Relaxed structures: GaAs0.9375P0.0625/In0.0625Al0.9375P on GaAs(001)

Each layer is strained to the substrate's lattice, and an alloy is one quasirandom cell.

A superlattice of the two layers (Al22As23Ga24In2P25), relaxed in r2SCAN:
96
Lattice="7.9917 0 0 0 7.9917 0 0 0 32.8297" pbc="T T T"
Ga 0 0.002 0.676
Ga 3.996 0.002 0.692
Ga 0 3.996 0.683
Ga 3.996 3.995 0.729
As 1.993 0.003 2.099
As 5.999 0.003 2.099
As 1.986 3.994 2.114
As 6.006 3.994 2.114
Ga 1.99 1.996 3.519
Ga 6.002 1.996 3.519
Ga 1.994 5.997 3.51
Ga 5.998 5.997 3.51
As 0 1.997 4.945
As 3.996 1.998 4.918
As 0 5.996 4.924
As 3.996 5.995 4.915
Ga 3.996 0 6.326
Ga 0 4.008 6.346
Ga 3.996 3.997 6.327
Ga 0 7.981 6.345
As 2.006 4.005 7.749
As 5.986 4.005 7.749
As 2.005 7.982 7.744
As 5.987 7.982 7.744
Ga 1.998 1.995 9.138
Ga 5.994 1.995 9.138
Ga 2.042 5.997 9.175
Ga 5.95 5.997 9.175
As 3.996 1.988 10.537
As 0 5.996 10.548
P 3.996 6.002 10.532
As 0 1.995 10.551
Ga 3.996 4.043 11.875
Ga 3.996 7.943 11.915
Ga 0 3.999 11.955
Ga 0 7.988 11.965
As 2.031 4.004 13.318
As 5.961 4.004 13.318
As 2.012 7.981 13.355
As 5.979 7.981 13.355
Ga 2.036 2.013 14.738
Ga 5.956 2.013 14.738
Ga 2.021 5.976 14.758
Ga 5.97 5.976 14.758
As 0 2.099 16.086
As 0 5.894 16.114
As 3.996 1.997 16.209
As 3.996 5.993 16.213
In 0 0.008 17.602
Al 3.996 0 17.634
Al 0 3.989 17.617
Al 3.996 3.994 17.627
P 2.089 0.002 19.032
P 5.903 0.002 19.032
P 1.996 3.993 18.95
P 5.996 3.993 18.95
Al 2.012 2.011 20.301
Al 5.98 2.011 20.301
Al 2.01 5.98 20.297
Al 5.982 5.98 20.297
P 0 1.998 21.601
P 3.996 2.009 21.624
P 0 5.994 21.599
P 3.996 5.983 21.619
Al 0 0 22.924
Al 0 3.996 22.921
Al 3.996 3.997 22.924
Al 3.996 7.991 22.927
P 1.998 0 24.248
P 5.994 0 24.248
P 2.008 3.996 24.226
P 5.983 3.996 24.226
Al 2.013 2.012 25.55
Al 5.979 2.012 25.55
Al 2.013 5.98 25.55
Al 5.979 5.98 25.55
P 0 2.094 26.815
P 0 5.899 26.815
P 3.996 1.997 26.897
P 3.996 5.995 26.896
In 0 0.001 28.234
Al 3.996 0 28.228
Al 0 3.996 28.221
Al 3.996 3.996 28.221
P 2 3.997 29.548
P 5.992 3.997 29.548
P 2.101 0 29.644
P 5.891 0 29.644
Al 2.017 2.018 30.899
Al 5.974 2.018 30.899
Al 2.017 5.974 30.9
Al 5.975 5.974 30.9
P 0 2.001 32.182
P 3.996 2.021 32.226
P 0 5.992 32.184
P 3.996 5.972 32.229
